Relaxed surfaces of MoSi (P4/nmm)

Miller indices refer to the conventional cell with roughly a = 3.2 Å, c = 5.5 Å. A slab's termination, or an adsorbate's site, needn't be the most stable one. Unless it was free, the lattice is the bulk crystal's, which may come from another functional.

A (001) slab (6 Mo and 6 Si atoms), relaxed in PBEsol:
12
Lattice="3.1633 0 0 0 3.1633 0 0 0 29.7098" pbc="T T F"
Si 2.372 2.372 7.413
Mo 0.791 0.791 8.48
Mo 2.372 2.372 10.149
Si 0.791 0.791 11.404
Si 2.372 2.372 12.801
Mo 0.791 0.791 14.042
Mo 2.372 2.372 15.667
Si 0.791 0.791 16.908
Si 2.372 2.372 18.306
Mo 0.791 0.791 19.56
Mo 2.372 2.372 21.229
Si 0.791 0.791 22.297

A (110) slab (14 Mo and 14 Si atoms), relaxed in PBEsol:
28
Lattice="4.4736 0 0 0 5.5057 0 0 0 28.0009" pbc="T T F"
Si 2.237 2.053 7.228
Si 0 3.453 7.228
Mo 0 0.731 7.401
Mo 2.237 4.775 7.401
Mo 2.237 0.807 9.538
Si 0 2.091 9.511
Si 2.237 3.415 9.511
Mo 0 4.698 9.538
Mo 0 0.82 11.753
Si 2.237 2.062 11.778
Si 0 3.443 11.778
Mo 2.237 4.686 11.753
Mo 2.237 0.82 14
Si 0 2.056 14
Si 2.237 3.449 14
Mo 0 4.686 14
Mo 0 0.82 16.247
Si 2.237 2.062 16.222
Si 0 3.443 16.222
Mo 2.237 4.686 16.247
Mo 2.237 0.807 18.463
Si 0 2.091 18.49
Si 2.237 3.415 18.49
Mo 0 4.698 18.463
Mo 0 0.731 20.6
Mo 2.237 4.775 20.6
Si 2.237 2.053 20.773
Si 0 3.453 20.773

A (103) slab (14 Mo and 14 Si atoms), relaxed in PBEsol:
28
Lattice="3.1633 0 0 0 10.9714 0 0 0 25.2857" pbc="T T F"
Si 0.791 1.226 7.413
Mo 2.372 3.104 7.649
Mo 0.791 5.125 8.286
Si 2.372 7.133 8.54
Si 0.791 9.299 8.85
Mo 2.372 0.304 9.14
Mo 0.791 2.486 9.778
Si 2.372 4.481 10.121
Si 0.791 6.538 10.475
Mo 2.372 8.531 10.69
Mo 0.791 10.734 11.316
Si 2.372 1.738 11.653
Si 0.791 3.795 12.098
Mo 2.372 5.789 12.367
Mo 0.791 7.999 12.919
Si 2.372 9.993 13.188
Si 0.791 1.079 13.633
Mo 2.372 3.054 13.97
Mo 0.791 5.257 14.596
Si 2.372 7.25 14.81
Si 0.791 9.307 15.165
Mo 2.372 0.33 15.508
Mo 0.791 2.512 16.146
Si 2.372 4.489 16.436
Si 0.791 6.654 16.745
Mo 2.372 8.662 17
Mo 0.791 10.684 17.636
Si 2.372 1.59 17.873
